Relaxed structures from a DFT study of the recoil ejection of Cl from the surface of Si(111), with one H on each top Si atom, then modified (added HCl: 0.9 per nm²)

They can include metastable forms, forms that only their symmetry keeps from distorting, and reference structures, such as a clean host or a free molecule. Many lattices were held, and may come from another functional. Learned potentials proposed many of the starting structures, and made any amorphous part.

A slab (1 Cl, 19 H and 54 Si atoms), relaxed in r2SCAN with the first 27 atoms held:
74
Lattice="11.531 0 0 -5.7655 9.9861 0 0 0 24.7" pbc="T T F"
H 1.922 1.11 2
H 5.765 1.11 2
H 9.609 1.11 2
H 0 4.438 2
H 3.844 4.438 2
H 7.687 4.438 2
H -1.922 7.767 2
H 1.922 7.767 2
H 5.766 7.767 2
Si 1.922 1.11 3.496
Si 5.765 1.11 3.496
Si 9.609 1.11 3.496
Si 0 4.438 3.496
Si 3.844 4.438 3.496
Si 7.687 4.438 3.496
Si -1.922 7.767 3.496
Si 1.922 7.767 3.496
Si 5.766 7.767 3.496
Si 0 0 4.28
Si 3.844 0 4.28
Si 7.687 0 4.28
Si -1.922 3.329 4.28
Si 1.922 3.329 4.28
Si 5.766 3.329 4.28
Si -3.844 6.657 4.28
Si 0 6.657 4.28
Si 3.844 6.657 4.28
Si 0.004 0.002 6.637
Si 3.843 0.002 6.631
Si 7.682 0.002 6.637
Si 1.925 3.331 6.629
Si 5.761 3.331 6.63
Si 9.609 3.316 6.617
Si 0.014 6.667 6.618
Si 3.843 6.654 6.638
Si 7.673 6.667 6.619
Si -1.922 5.549 7.322
Si 0.001 2.228 7.416
Si 3.843 2.219 7.425
Si 7.686 2.228 7.417
Si 1.915 5.546 7.426
Si 5.772 5.546 7.426
Si -3.837 8.873 7.427
Si -0.007 8.873 7.426
Si 3.843 8.878 7.415
H -1.923 5.548 8.818
Si -0.004 2.246 9.768
Si 3.843 2.221 9.778
Si 7.69 2.245 9.767
Si 1.896 5.551 9.779
Si 5.789 5.551 9.778
Si -3.834 8.855 9.778
Si -0.012 8.855 9.778
Si 3.843 8.868 9.766
Si 1.913 1.103 10.522
Si 5.773 1.103 10.522
Si 9.608 1.113 10.491
Si 3.843 4.451 10.519
Si 1.921 7.769 10.541
Si 5.765 7.769 10.54
Si 0.102 4.38 10.769
Si 7.584 4.381 10.769
Si -1.923 7.883 10.766
Si -1.923 5.546 11.231
H 1.903 1.104 12.014
H 5.783 1.104 12.014
H 3.843 4.461 12.012
H 1.923 7.767 12.033
H 5.762 7.767 12.033
H 0.626 4.079 12.137
H 7.059 4.08 12.137
H -1.922 8.484 12.135
Cl 9.608 1.14 12.577
H -1.922 5.546 12.727
